Relaxed surfaces of Sc4TeS2 (Cmcm)

Miller indices refer to the conventional cell with roughly a = 3.7 Å, b = 12.2 Å, c = 12.5 Å. A slab's termination, or an adsorbate's site, needn't be the most stable one. Unless it was free, the lattice is the bulk crystal's, which may come from another functional.

A (130) slab with S2Te beyond the crystal's formula (16 S, 28 Sc and 8 Te atoms), relaxed in r2SCAN:
52
Lattice="8.301 0 0 0 12.4657 0 0 0 24.8841" pbc="T T F"
Te 8.226 9.349 7.351
Sc 2.638 9.349 7.911
S 3.058 6.891 7.962
S 3.058 11.808 7.962
S 6.556 0.729 8.484
S 6.556 5.504 8.484
Sc 0.585 6.556 8.468
Sc 0.585 12.142 8.468
Te 1.675 3.116 8.888
Sc 4.171 1.404 8.963
Sc 4.171 4.828 8.963
Sc 6.99 3.116 9.167
Te 5.521 9.349 10.086
Sc 0.168 9.349 10.291
Sc 3.07 7.64 10.488
Sc 3.07 11.059 10.488
S 0.626 6.976 10.884
S 0.626 11.722 10.884
Sc 6.471 6.291 11.03
Sc 6.471 12.407 11.03
S 4.035 0.732 11.361
S 4.035 5.5 11.361
Sc 1.612 1.459 11.563
Sc 1.612 4.774 11.563
Sc 4.616 3.116 11.894
Te 7.5 3.116 11.962
Te 2.88 9.349 12.922
Sc 5.765 9.349 12.99
Sc 0.468 7.691 13.321
Sc 0.468 11.007 13.321
S 6.346 6.965 13.523
S 6.346 11.733 13.523
Sc 3.909 0.058 13.854
Sc 3.909 6.175 13.854
S 1.454 0.744 14
S 1.454 5.489 14
Sc 7.31 1.407 14.396
Sc 7.31 4.826 14.396
Sc 1.912 3.116 14.593
Te 4.86 3.116 14.798
Sc 3.39 9.349 15.717
Sc 6.21 7.637 15.921
Sc 6.21 11.061 15.921
Te 0.404 9.349 15.997
Sc 1.494 0.323 16.416
Sc 1.494 5.91 16.416
S 3.824 6.961 16.4
S 3.824 11.737 16.4
S 7.322 0.658 16.922
S 7.322 5.575 16.922
Sc 7.743 3.116 16.973
Te 2.155 3.116 17.533

A (130) slab with C added as an adsorbate (1 C, 12 S, 24 Sc and 6 Te atoms), relaxed in RPBE with the first 22 atoms held:
43
Lattice="8.3872 0 0 0 12.6489 0 0 0 22.1951" pbc="T T F"
Te 8.036 9.487 6.049
Sc 2.543 9.487 6.589
S 3.095 7.03 6.701
S 3.095 11.943 6.701
Sc 5.542 7.88 6.815
Sc 5.542 11.094 6.815
S 6.526 0.754 7.129
S 6.526 5.571 7.129
Sc 0.612 6.4 7.271
Sc 0.612 12.573 7.271
Te 1.576 3.162 7.473
Sc 4.075 1.464 7.677
Sc 6.97 3.162 7.725
Sc 4.075 4.861 7.677
Sc 0.136 9.487 9.038
Te 5.582 9.487 9.194
Sc 3.096 7.828 9.373
Sc 3.096 11.146 9.373
S 0.638 7.074 9.634
S 0.638 11.899 9.634
Sc 6.546 0 9.848
Sc 6.546 6.324 9.848
S 4.095 0.748 10.067
S 4.087 5.569 10.083
Sc 1.656 1.471 10.332
Sc 1.641 4.831 10.312
Te 7.548 3.146 10.604
Sc 4.61 3.148 10.655
Sc 0.612 7.791 11.991
Sc 6.084 9.462 11.958
Sc 0.607 11.155 11.975
Te 3.102 9.435 12.208
Sc 4.018 6.539 12.341
Sc 4.144 0.138 12.431
S 6.552 7.064 12.593
S 6.565 11.873 12.557
S 1.665 0.606 12.935
S 1.675 5.662 12.902
Sc 7.612 1.559 13.202
Sc 7.622 4.723 13.168
Sc 1.999 3.137 13.388
Te 4.915 2.899 13.672
C 0.076 3.154 14.107

A (130) slab with C added as an adsorbate (1 C, 12 S, 24 Sc and 6 Te atoms), relaxed in RPBE with the first 22 atoms held:
43
Lattice="8.3872 0 0 0 12.6489 0 0 0 22.1951" pbc="T T F"
Te 8.036 9.487 6.049
Sc 2.543 9.487 6.589
S 3.095 7.03 6.701
S 3.095 11.943 6.701
Sc 5.542 7.88 6.815
Sc 5.542 11.094 6.815
S 6.526 0.754 7.129
S 6.526 5.571 7.129
Sc 0.612 6.4 7.271
Sc 0.612 12.573 7.271
Te 1.576 3.162 7.473
Sc 4.075 1.464 7.677
Sc 6.97 3.162 7.725
Sc 4.075 4.861 7.677
Sc 0.136 9.487 9.038
Te 5.582 9.487 9.194
Sc 3.096 7.828 9.373
Sc 3.096 11.146 9.373
S 0.638 7.074 9.634
S 0.638 11.899 9.634
Sc 6.546 0 9.848
Sc 6.546 6.324 9.848
S 4.076 0.738 10.055
S 4.091 5.579 10.069
Sc 1.664 4.81 10.346
Sc 1.648 1.523 10.351
Te 7.521 3.18 10.497
Sc 4.582 3.148 10.674
C 8.092 9.505 11.34
Sc 0.622 7.798 11.983
Sc 6.167 9.501 11.984
Sc 0.589 11.226 11.997
Te 3.119 9.576 12.175
Sc 4.006 0 12.382
Sc 4.161 6.044 12.482
S 6.525 7.053 12.683
S 6.477 11.961 12.725
Sc 7.56 1.6 12.881
Sc 7.597 4.773 12.891
S 1.602 0.735 13.07
Sc 2.232 3.166 13.119
S 1.646 5.617 13.061
Te 5.104 3.332 13.671

A (130) slab with O added as an adsorbate (1 O, 12 S, 24 Sc and 6 Te atoms), relaxed in RPBE with the first 22 atoms held:
43
Lattice="8.3872 0 0 0 12.6489 0 0 0 22.1951" pbc="T T F"
Te 8.036 9.487 6.049
Sc 2.543 9.487 6.589
S 3.095 7.03 6.701
S 3.095 11.943 6.701
Sc 5.542 7.88 6.815
Sc 5.542 11.094 6.815
S 6.526 0.754 7.129
S 6.526 5.571 7.129
Sc 0.612 6.4 7.271
Sc 0.612 12.573 7.271
Te 1.576 3.162 7.473
Sc 4.075 1.464 7.677
Sc 6.97 3.162 7.725
Sc 4.075 4.861 7.677
Sc 0.136 9.487 9.038
Te 5.582 9.487 9.194
Sc 3.096 7.828 9.373
Sc 3.096 11.146 9.373
S 0.638 7.074 9.634
S 0.638 11.899 9.634
Sc 6.546 0 9.848
Sc 6.546 6.324 9.848
S 4.073 0.753 10.063
S 4.062 5.572 10.062
Sc 1.603 4.826 10.347
Sc 1.616 1.488 10.353
Te 7.514 3.157 10.52
Sc 4.59 3.162 10.642
Sc 0.626 7.794 12.003
Sc 6.117 9.464 11.977
Sc 0.641 11.136 11.99
Te 3.137 9.403 12.202
Sc 4.175 0.175 12.44
Sc 4.074 6.358 12.384
S 6.576 7.061 12.605
S 6.591 11.867 12.586
Sc 7.605 1.561 12.941
Sc 7.605 4.721 12.947
S 1.677 0.606 12.96
S 1.66 5.668 12.953
Sc 2.023 3.135 13.19
Te 4.948 3.061 13.646
O 0.094 3.143 13.872

A (130) slab with O added as an adsorbate (1 O, 12 S, 24 Sc and 6 Te atoms), relaxed in RPBE with the first 22 atoms held:
43
Lattice="8.3872 0 0 0 12.6489 0 0 0 22.1951" pbc="T T F"
Te 8.036 9.487 6.049
Sc 2.543 9.487 6.589
S 3.095 7.03 6.701
S 3.095 11.943 6.701
Sc 5.542 7.88 6.815
Sc 5.542 11.094 6.815
S 6.526 0.754 7.129
S 6.526 5.571 7.129
Sc 0.612 6.4 7.271
Sc 0.612 12.573 7.271
Te 1.576 3.162 7.473
Sc 4.075 1.464 7.677
Sc 6.97 3.162 7.725
Sc 4.075 4.861 7.677
Sc 0.136 9.487 9.038
Te 5.582 9.487 9.194
Sc 3.096 7.828 9.373
Sc 3.096 11.146 9.373
S 0.638 7.074 9.634
S 0.638 11.899 9.634
Sc 6.546 0 9.848
Sc 6.546 6.324 9.848
S 4.062 0.749 10.049
S 4.079 5.569 10.057
Sc 1.604 1.498 10.347
Sc 1.626 4.842 10.346
Te 7.503 3.199 10.499
Sc 4.565 3.152 10.688
Sc 0.602 7.864 12.072
Sc 6.31 9.533 12.05
Te 3.208 9.58 12.145
Sc 0.58 11.187 12.086
Sc 3.961 12.595 12.356
Sc 4.122 6.077 12.455
S 6.498 7.015 12.48
S 6.466 12.051 12.523
Sc 7.554 1.63 12.896
Sc 7.573 4.794 12.895
O 8.175 9.513 12.889
S 1.575 0.729 13.029
S 1.609 5.654 13.022
Sc 2.188 3.183 13.118
Te 5.068 3.394 13.692

A (130) slab with N added as an adsorbate (1 N, 12 S, 24 Sc and 6 Te atoms), relaxed in RPBE with the first 22 atoms held:
43
Lattice="8.3872 0 0 0 12.6489 0 0 0 22.1951" pbc="T T F"
Te 8.036 9.487 6.049
Sc 2.543 9.487 6.589
S 3.095 7.03 6.701
S 3.095 11.943 6.701
Sc 5.542 7.88 6.815
Sc 5.542 11.094 6.815
S 6.526 0.754 7.129
S 6.526 5.571 7.129
Sc 0.612 6.4 7.271
Sc 0.612 12.573 7.271
Te 1.576 3.162 7.473
Sc 4.075 1.464 7.677
Sc 6.97 3.162 7.725
Sc 4.075 4.861 7.677
Sc 0.136 9.487 9.038
Te 5.582 9.487 9.194
Sc 3.096 7.828 9.373
Sc 3.096 11.146 9.373
S 0.638 7.074 9.634
S 0.638 11.899 9.634
Sc 6.546 0 9.848
Sc 6.546 6.324 9.848
S 4.086 0.751 10.067
S 4.076 5.569 10.075
Sc 1.638 1.481 10.338
Sc 1.623 4.828 10.327
Te 7.53 3.153 10.555
Sc 4.6 3.155 10.661
Sc 0.625 7.803 11.993
Sc 6.105 9.464 11.966
Sc 0.63 11.136 11.978
Te 3.128 9.425 12.203
Sc 4.158 0.122 12.429
Sc 4.044 6.48 12.355
S 6.57 7.065 12.61
S 6.585 11.866 12.577
S 1.677 0.599 12.937
S 1.676 5.674 12.926
Sc 7.618 1.571 13.058
Sc 7.629 4.709 13.057
Sc 1.99 3.131 13.287
Te 4.923 2.954 13.675
N 0.085 3.147 13.917

A (023) slab (16 S, 32 Sc and 8 Te atoms), relaxed in r2SCAN with the first 23 atoms held:
56
Lattice="3.7462 0 0 1.8731 22.1668 0 0 0 28.3188" pbc="T T F"
Sc 1.873 11.659 11.971
S 3.746 13.386 12.287
S 3.746 2.493 12.416
Te 3.746 9.397 12.456
Sc 1.873 15.157 12.604
S 1.873 5.654 12.792
Te 3.746 20.916 12.752
S 3.746 16.927 12.921
Sc 1.873 18.654 13.237
Sc 1.873 3.421 13.906
Sc 3.746 0.58 13.997
Sc 3.746 6.599 14.322
Sc 3.746 12.619 14.647
Sc 1.873 9.777 14.738
Sc 3.746 16.711 15.407
S 1.873 18.438 15.723
S 1.873 7.545 15.852
Te 1.873 14.45 15.892
Sc 3.746 20.209 16.04
Te 3.746 3.801 16.188
S 3.746 10.706 16.228
S 1.873 21.979 16.357
Sc 1.873 1.539 16.673
Sc 1.873 18.62 7.707
Sc 3.746 2.364 7.79
Sc 3.746 21.812 7.879
S 1.873 8.398 8.628
Sc 3.746 6.703 8.717
Te 1.873 4.326 9.016
S 3.746 19.549 9.025
Te 1.873 15.814 9.239
S 1.873 11.858 9.334
S 3.746 0.528 9.418
Sc 3.746 9.997 9.568
Sc 3.746 13.54 9.818
Sc 1.873 20.443 10.465
Sc 3.746 17.588 10.554
Sc 1.873 1.778 10.719
Sc 1.873 7.604 11.147
Sc 3.746 4.731 11.283
Sc 3.746 8.465 17.35
Sc 1.873 5.597 17.5
Sc 1.873 11.377 17.93
Sc 1.873 17.691 18.127
Sc 3.746 14.86 18.194
Sc 1.873 21.887 18.812
Sc 3.746 3.228 19.071
Te 3.746 19.672 19.125
S 3.746 12.613 19.183
S 1.873 1.39 19.31
Te 1.873 8.808 19.619
S 1.873 15.705 19.69
Sc 3.746 6.481 19.946
S 1.873 4.8 20.026
Sc 1.873 13.359 20.686
Sc 3.746 10.763 20.79

A (134) slab (20 S, 40 Sc and 10 Te atoms), relaxed in r2SCAN:
70
Lattice="8.301 0 0 1.8428 16.6445 0 0 0 26.1884" pbc="T T F"
Te 6.774 0.215 7.541
S 2.681 13.177 7.681
Sc 3.938 0.074 8.001
Sc 8.687 13.696 8.374
S 3.261 2.336 8.482
Sc 0.91 1.4 8.578
Sc 5.719 2.747 9.121
S 8.143 3.649 9.053
Sc 2.573 11.364 9.432
S 8.308 11.431 9.479
Sc 3.205 14.838 9.486
Sc 2.241 4.275 9.591
Te 6.156 14.447 9.564
Sc 4.789 8.747 9.787
Te 4.778 5.775 9.959
S 2.371 8.941 10.217
Sc 5.892 11.695 10.344
Sc 8.417 16.245 10.48
Sc 7.614 5.589 10.588
S 0.745 0.27 10.805
Sc 3.177 1.287 11.041
Sc 8.408 9.553 11.289
S 5.683 1.756 11.385
Sc 8.112 2.522 11.482
Sc 8.836 12.955 11.543
Sc 2.379 6.839 11.644
S 5.859 9.672 11.785
Te 3.472 12.984 11.759
Te 2.283 3.937 12.432
Sc 5.197 3.981 12.394
S 8.254 7.174 12.399
Sc 3.399 10.03 12.39
Sc 5.945 14.363 12.583
S 8.373 15.083 12.83
Sc 5.765 7.509 13.094
Sc 2.536 15.831 13.094
S 4.999 16.579 13.359
Sc 5.585 0.655 13.605
Sc 8.131 4.988 13.799
S 3.276 7.844 13.79
Sc 6.333 11.037 13.794
Te 9.247 11.081 13.756
Te 8.058 2.034 14.429
S 5.671 5.346 14.403
Sc 9.151 8.179 14.544
Sc 2.694 2.063 14.645
Sc 3.418 12.496 14.706
S 5.847 13.261 14.803
Sc 3.122 5.464 14.899
Sc 8.354 13.731 15.147
S 2.485 14.748 15.384
Sc 3.916 9.429 15.601
Sc 4.956 15.418 15.708
Sc 5.638 3.323 15.844
S 0.858 6.077 15.971
Te 6.752 9.243 16.229
Sc 6.741 6.271 16.402
Te 5.374 0.571 16.625
Sc 9.289 10.742 16.597
Sc 0.025 0.18 16.702
S 3.222 3.587 16.71
Sc 0.656 3.653 16.756
S 3.388 11.369 17.136
Sc 5.811 12.271 17.068
Sc 2.32 13.618 17.61
S 8.269 12.681 17.706
Sc 2.843 1.322 17.815
Sc 7.592 14.944 18.188
S 0.549 1.841 18.507
Te 4.756 14.803 18.648

A (045) slab (24 S, 48 Sc and 12 Te atoms), relaxed in r2SCAN with the first 35 atoms held:
84
Lattice="3.7462 0 0 1.8731 39.4314 0 0 0 27.7296" pbc="T T F"
S 1.873 22.067 11.638
Te 3.746 25.825 11.63
S 3.746 29.814 11.809
Sc 3.746 3.922 12.004
Sc 1.873 6.761 12.161
Sc 1.873 31.55 12.279
Sc 3.746 16.907 12.396
Sc 1.873 19.746 12.553
S 3.746 33.286 12.749
S 3.746 1.601 12.92
Te 3.746 37.274 12.928
Sc 3.746 22.875 13.245
Sc 1.873 34.979 13.214
Sc 1.873 10.772 13.275
S 1.873 4.718 13.57
Te 3.746 8.476 13.561
S 3.746 12.465 13.74
Sc 1.873 26.005 13.936
Sc 3.746 28.843 14.093
Sc 1.873 14.201 14.21
Sc 1.873 38.989 14.328
Sc 1.873 2.397 14.485
S 3.746 15.937 14.68
Te 3.746 19.925 14.86
S 1.873 23.684 14.851
Sc 1.873 17.63 15.146
Sc 3.746 5.526 15.176
Sc 3.746 32.854 15.206
S 3.746 26.8 15.501
Te 1.873 30.559 15.493
S 1.873 34.547 15.672
Sc 1.873 8.656 15.868
Sc 3.746 11.495 16.024
Sc 3.746 36.283 16.142
Sc 1.873 21.641 16.26
Sc 3.746 23.264 7.724
S 1.873 25.013 7.724
Sc 1.873 35.343 7.721
Te 1.873 20.851 7.863
Sc 3.746 38.583 8.17
Sc 3.746 1.859 8.324
S 1.873 28.488 8.669
Sc 3.746 26.596 8.773
Te 1.873 32.452 8.985
S 3.746 36.214 9.079
Sc 3.746 30.125 9.335
Sc 1.873 18.335 9.528
Sc 3.746 6.121 9.645
Te 1.873 3.719 9.709
S 1.873 7.814 9.723
S 1.873 39.312 9.78
Sc 3.746 21.276 10.098
Sc 1.873 24.14 10.195
Sc 3.746 34.124 10.436
Sc 1.873 36.966 10.596
S 1.873 11.225 10.669
Sc 3.746 9.345 10.753
Te 1.873 15.188 10.949
S 3.746 18.955 11.006
Sc 1.873 1.044 11.157
Sc 3.746 12.872 11.289
Sc 1.873 28.118 11.263
Sc 3.746 24.48 16.419
S 1.873 6.359 16.696
Te 3.746 2.595 16.786
S 1.873 37.966 16.825
Sc 1.873 0.218 16.864
Sc 3.746 15.62 17.118
Te 1.873 13.385 17.222
Sc 1.873 27.403 17.228
S 3.746 9.413 17.432
Sc 3.746 19.112 17.67
S 1.873 17.251 17.754
Sc 3.746 30.81 17.833
Sc 1.873 33.598 17.956
Sc 1.873 4.405 18.138
Sc 3.746 7.013 18.22
S 3.746 28.483 18.613
S 1.873 20.618 18.709
Te 1.873 24.663 18.718
Sc 3.746 22.305 18.8
S 1.873 31.549 19.408
Sc 3.746 26.511 20.053
Sc 1.873 29.107 20.163

A (012) slab (16 S, 32 Sc and 8 Te atoms), relaxed in r2SCAN with the first 18 atoms held:
56
Lattice="3.7462 0 0 0 27.435 0 0 0 26.8677" pbc="T T F"
Te 0 10.596 11.232
S 1.873 6.924 12.034
S 0 3.74 12.057
Te 1.873 0.068 12.859
Sc 0 14.066 13.002
Sc 0 18.222 13.244
S 1.873 19.975 13.341
Sc 1.873 4.848 13.419
Sc 0 8.053 13.434
Sc 1.873 11.258 13.449
Sc 0 21.771 13.434
S 1.873 23.567 13.527
Sc 0 25.32 13.624
Sc 0 2.041 13.865
Te 1.873 16.039 14.008
S 1.873 9.183 14.833
S 0 12.367 14.81
Te 0 5.511 15.635
Sc 0 3.106 7.534
S 1.873 9.103 7.537
Sc 0 7.455 7.844
S 1.873 12.579 7.773
Sc 1.873 0.542 7.967
Sc 0 14.205 8.144
Sc 0 10.792 8.271
Te 1.873 5.185 8.46
S 1.873 25.774 9.245
S 0 1.471 9.365
Sc 1.873 8.648 10.153
Te 0 21.911 10.3
Sc 1.873 2.864 10.443
Sc 1.873 12.741 10.406
S 0 14.506 10.568
S 0 18.037 10.606
Sc 0 26.792 10.621
Sc 0 5.823 10.664
Sc 1.873 19.757 10.891
Sc 1.873 16.281 11.008
Sc 1.873 23.998 11.046
Sc 1.873 19.65 15.776
Sc 1.873 27.255 15.778
Sc 1.873 23.717 16.01
Sc 1.873 3.194 16.184
Sc 0 10.267 16.215
Sc 0 16.838 16.203
Sc 1.873 13.398 16.313
S 0 25.448 16.259
S 0 1.525 16.468
Sc 1.873 7.556 16.649
Te 0 21.548 16.901
S 0 14.734 17.511
S 1.873 17.892 17.533
Te 1.873 11.009 18.306
Sc 0 18.951 18.747
Sc 1.873 15.784 18.936
Sc 0 13.014 19.24

A (021) slab (8 S, 16 Sc and 4 Te atoms), relaxed in r2SCAN with the first 11 atoms held:
28
Lattice="3.7462 0 0 1.8731 13.8825 0 0 0 26.3448" pbc="T T F"
Sc 1.873 8.419 11.238
S 1.873 10.911 11.375
S 3.746 4.07 11.581
Sc 1.873 5.414 12.711
Te 1.873 0.447 12.936
Sc 3.746 10.975 13.172
Te 3.746 7.62 13.408
Sc 3.746 2.653 13.634
S 1.873 3.997 14.764
S 1.873 11.039 14.97
Sc 1.873 13.53 15.107
Te 1.873 11.483 7.475
Sc 1.873 8.515 7.897
Sc 3.746 13.724 8.347
S 3.746 1.412 9.091
S 3.746 8.374 9.521
Sc 3.746 10.853 9.647
Sc 3.746 5.919 9.835
Sc 1.873 2.374 10.69
Sc 1.873 13.409 10.922
Sc 3.746 5.616 15.603
Sc 1.873 8.521 15.575
Sc 1.873 2.125 16.371
Sc 3.746 11.1 16.675
S 3.746 13.607 16.863
S 1.873 6.394 17.247
Sc 3.746 7.876 18.045
Te 1.873 9.969 18.623

A (011) slab (12 S, 24 Sc and 6 Te atoms), relaxed in r2SCAN with the first 17 atoms held:
42
Lattice="3.7462 0 0 0 17.4561 0 0 0 28.2654" pbc="T T F"
Te 0 7.214 11.844
Sc 1.873 9.527 11.813
Sc 1.873 1.069 12.089
S 0 11.158 12.463
Sc 0 4.103 13.122
Sc 1.873 12.831 13.122
S 0 14.505 13.782
Sc 1.873 7.137 14.156
Te 0 0.992 14.401
Sc 1.873 16.136 14.432
Sc 0 9.941 14.626
S 1.873 4.729 14.809
S 0 7.754 15.799
Sc 1.873 2.542 15.982
Te 1.873 11.491 16.207
Sc 0 13.804 16.176
Sc 0 5.346 16.452
Te 1.873 2.712 7.585
Sc 0 5.112 7.695
S 1.873 6.852 7.875
Sc 1.873 0.038 8.92
Sc 0 8.297 9.106
S 1.873 10.178 9.251
Sc 0 2.867 9.862
Te 1.873 14.084 10.001
Sc 0 11.753 10.06
Sc 1.873 5.709 10.233
S 0 0.435 10.475
S 1.873 3.517 11.476
Sc 0 15.649 11.576
S 1.873 15.446 16.86
Sc 0 17.29 17.127
Sc 1.873 8.094 17.595
S 1.873 1.214 18.306
Sc 0 2.876 18.576
Sc 0 11.407 18.559
Te 1.873 5.221 18.744
Sc 1.873 14.104 18.949
S 0 9.015 19.088
S 1.873 11.966 20.213
Sc 0 6.89 20.288
Sc 1.873 9.459 20.697

A (132) slab (20 S, 40 Sc and 10 Te atoms), relaxed in r2SCAN:
70
Lattice="8.301 0 0 -3.2291 13.6311 0 0 0 27.1757" pbc="T T F"
Te 2.683 5.85 7.671
Te 4.409 0.439 7.997
S -0.171 9.66 8.077
Sc 1.505 0.316 8.306
S 0.897 2.701 8.298
Sc 2.103 8.523 8.252
S 5.902 4.233 8.446
Sc 6.825 1.93 8.609
Sc 3.449 3.247 8.623
Sc 0.017 5.044 8.751
S 3.277 10.69 8.925
Sc -2.397 10.572 8.982
Sc 5.152 6.565 9.183
Sc 0.902 11.387 9.577
Sc -0.212 8.083 10.125
Sc 3.933 12.796 10.272
S 5.678 8.617 10.561
Te -1.416 12.732 10.791
Sc 2.699 5.886 10.928
Sc 4.144 0.919 10.962
Sc 0.85 2.142 10.977
S 6.611 1.554 11.063
S 3.183 3.304 11.099
Sc 5.663 3.937 11.07
Sc 3.267 9.32 11.177
Te -0.127 5.567 11.621
S 0.748 9.797 11.659
Sc -1.721 10.235 12.249
Sc 5.614 6.965 12.515
S 3.138 7.458 12.941
Sc 1.286 11.808 12.954
Te 4.147 11.71 13.094
Sc 3.067 2.816 13.535
S 3.973 0.507 13.56
Sc 6.458 1.238 13.588
S 0.643 1.969 13.615
Sc 0.693 8.053 13.588
Sc -1.68 13.29 13.641
Te 5.541 4.396 14.082
Sc 0.1 4.299 14.222
S -1.752 8.649 14.234
Sc 4.074 9.142 14.661
Sc 3.107 5.872 14.927
S 0.638 6.309 15.517
Te 1.514 10.54 15.555
Sc 6.42 6.787 15.998
S 6.306 0.921 16.113
Sc 4.024 12.17 16.106
S -1.797 12.803 16.077
Sc 3.766 0.334 16.199
Sc 0.471 1.557 16.214
Sc -1.313 10.221 16.247
Te 2.803 3.375 16.384
S 4.009 7.49 16.615
Sc 5.754 3.311 16.903
Sc 1.598 8.024 17.051
Sc 0.484 4.72 17.599
Sc 4.535 9.542 17.993
Sc 3.784 5.535 18.194
S 6.41 5.417 18.251
Sc 1.369 11.063 18.424
Sc 6.091 0.546 18.567
Sc -2.062 12.86 18.553
S 3.786 11.873 18.73
Sc 3.11 2.159 18.87
Sc -0.716 7.584 18.923
S 0.489 13.405 18.878
S 1.557 6.447 19.099
Te 0.206 2.037 19.179
Te -1.297 10.257 19.505

A (132) slab (28 S, 56 Sc and 14 Te atoms), relaxed in r2SCAN:
98
Lattice="8.301 0 0 -3.2291 13.6311 0 0 0 32.2189" pbc="T T F"
Te 2.688 5.872 7.634
Te 4.41 0.472 8.008
S -0.144 9.673 8.083
Sc 1.521 0.353 8.306
S 0.895 2.729 8.302
Sc 2.122 8.543 8.263
S 5.9 4.25 8.426
Sc 6.826 1.948 8.603
Sc 3.442 3.277 8.645
Sc 0.022 5.069 8.711
Sc -2.382 10.599 8.965
S 3.286 10.716 8.951
Sc 5.146 6.59 9.152
Sc 0.904 11.412 9.59
Sc -0.195 8.091 10.131
Sc 3.938 12.825 10.301
S 5.692 8.639 10.522
Te -1.417 12.756 10.775
Sc 2.707 5.911 10.909
Sc 4.147 0.944 10.98
Sc 0.858 2.264 10.985
Sc 5.671 3.972 11.043
S 6.624 1.595 11.06
S 3.211 3.333 11.138
Sc 3.291 9.329 11.204
Te -0.109 5.509 11.561
S 0.778 9.813 11.654
Sc -1.689 10.255 12.217
Sc 5.609 7.002 12.461
S 3.13 7.44 12.968
Sc 1.274 11.791 13.037
Te 4.181 11.733 13.096
S 4.026 0.549 13.541
Sc 6.563 1.083 13.561
S 0.674 2.048 13.611
Sc 3.098 2.864 13.599
Sc -1.638 13.36 13.609
Sc 0.785 8.256 13.734
Te 5.527 4.531 14.055
Sc 0.099 4.377 14.215
S -1.762 8.608 14.161
Sc 4.082 9.147 14.639
Sc 3.078 5.873 14.99
S 0.633 6.381 15.567
Te 1.662 10.519 15.647
Sc -1.257 10.601 15.571
Sc 4.097 12.211 16.047
Sc 3.922 0.122 16.109
S 6.383 0.901 16.118
Sc 6.458 6.938 16.109
S -1.767 12.975 16.101
Sc 0.518 1.665 16.172
Sc 5.873 3.275 16.648
Te 2.953 3.357 16.572
S 3.982 7.494 16.652
Sc 1.537 8.003 17.229
Sc 0.534 4.729 17.58
Sc 4.517 9.499 18.004
S 6.377 5.268 18.058
Te -0.912 9.344 18.164
Sc 3.83 5.62 18.485
Sc 6.254 0.516 18.61
Sc 1.517 11.012 18.62
S 3.942 11.828 18.608
Sc -1.948 12.792 18.658
S 0.59 13.327 18.678
Te 0.434 2.142 19.123
Sc 3.341 2.084 19.182
S 1.486 6.436 19.251
Sc -0.994 6.874 19.758
Sc 6.305 3.621 20.002
S 3.837 4.063 20.565
Te 4.725 8.367 20.658
Sc 1.325 4.547 21.015
S 1.405 10.543 21.081
Sc -1.056 9.904 21.176
Sc 3.758 11.612 21.234
S -2.009 12.28 21.159
Sc 0.468 12.932 21.239
Sc 1.909 7.965 21.31
Te 6.033 1.12 21.444
S -1.077 5.237 21.697
Sc 0.677 1.05 21.918
Sc 4.811 5.785 22.088
Sc 3.711 2.464 22.629
Sc -0.531 7.286 23.067
S 1.33 3.16 23.268
Sc 6.998 3.276 23.254
Sc 4.593 8.806 23.508
Sc 1.174 10.599 23.574
Sc -2.211 11.928 23.616
S -1.284 9.626 23.793
S 3.721 11.147 23.917
Sc 3.094 13.523 23.913
Sc 2.493 5.333 23.956
S 4.76 4.203 24.136
Te 0.206 13.404 24.211
Te 1.927 8.004 24.585

A (135) slab (24 S, 48 Sc and 12 Te atoms), relaxed in r2SCAN with the first 35 atoms held:
84
Lattice="8.301 0 0 -3.9223 18.5867 0 0 0 26.8931" pbc="T T F"
Sc -0.145 3.716 11.324
S 0.059 13.896 11.479
S 3.288 6.609 11.643
Te 8.063 0.77 11.733
Sc 2.66 0.68 11.813
Sc 2.536 14.586 11.844
Sc -1.967 9.905 11.876
S 5.706 3.976 12.046
Te 0.931 9.816 11.956
S 5.013 15.276 12.209
Sc 0.838 6.869 12.365
Sc -0.838 15.968 12.54
Sc 3.229 4.27 12.769
Sc 3.374 11.159 12.998
Sc 5.62 1.671 13.173
S -2.477 11.851 13.329
S 0.752 4.564 13.492
Te 1.605 17.311 13.582
Sc 3.798 7.86 13.725
Sc 0 12.541 13.694
Sc 4.503 17.222 13.663
Te -1.605 7.77 13.806
S 3.17 1.931 13.895
S 2.477 13.231 14.059
Sc 6.603 4.824 14.214
Sc 4.927 13.923 14.39
Sc 0.693 2.225 14.618
Sc 0.838 9.113 14.847
Sc -0.838 18.213 15.023
S 3.288 9.805 15.178
S 6.517 2.519 15.341
Te -0.931 15.266 15.431
Sc 5.765 10.495 15.543
Sc 1.967 15.177 15.512
Sc 1.262 5.814 15.574
Sc 2.677 17.226 7.67
S -3.201 18.013 7.679
S 0.059 10.502 7.98
S 5.562 0.845 8.323
Te -2.22 14.098 8.259
Sc 3.149 14.074 8.363
Sc 3.041 0.19 8.462
Sc -2.225 10.986 8.772
Sc 8 1.338 8.948
Sc 0.273 15.251 9.263
Sc 0.004 8.483 9.503
Te 2.218 2.835 9.573
Sc 2.22 5.863 9.588
S 5.743 8.632 9.651
S 2.637 15.977 9.77
Sc 0.593 11.929 9.957
Sc -3.22 16.667 9.967
Sc 5.067 2.636 10.057
S -0.187 5.986 10.092
Te 3.532 11.833 10.121
S -0.757 17.257 10.39
Sc 3.335 8.821 10.455
Sc 1.672 18.072 10.655
Sc -2.366 13.215 11.139
Sc 5.853 6.501 11.197
S -3.298 18.509 15.72
S -0.071 11.241 15.86
Te 4.316 5.672 16.043
Sc 4.033 2.726 16.077
Sc 2.425 18.546 16.135
Sc 2.366 11.85 16.266
Sc 6.768 7.224 16.607
Sc -3.343 16.299 16.913
Sc 6.914 4.158 17.192
S 0.868 7.776 17.161
Te 4.719 13.364 17.24
S 4.136 0.502 17.308
Te 1.395 3.411 17.431
Sc 3.287 8.659 17.35
Sc -0.626 13.156 17.44
S 2.55 16.473 17.738
Sc 1.742 0.564 17.812
S 5.758 9.031 17.941
Sc -0.009 16.579 17.883
Sc -0.165 9.93 17.974
Sc 2.213 14.117 18.617
Sc 5.111 11.137 18.877
Te 2.268 10.925 19.162
S -0.064 14.58 19.42
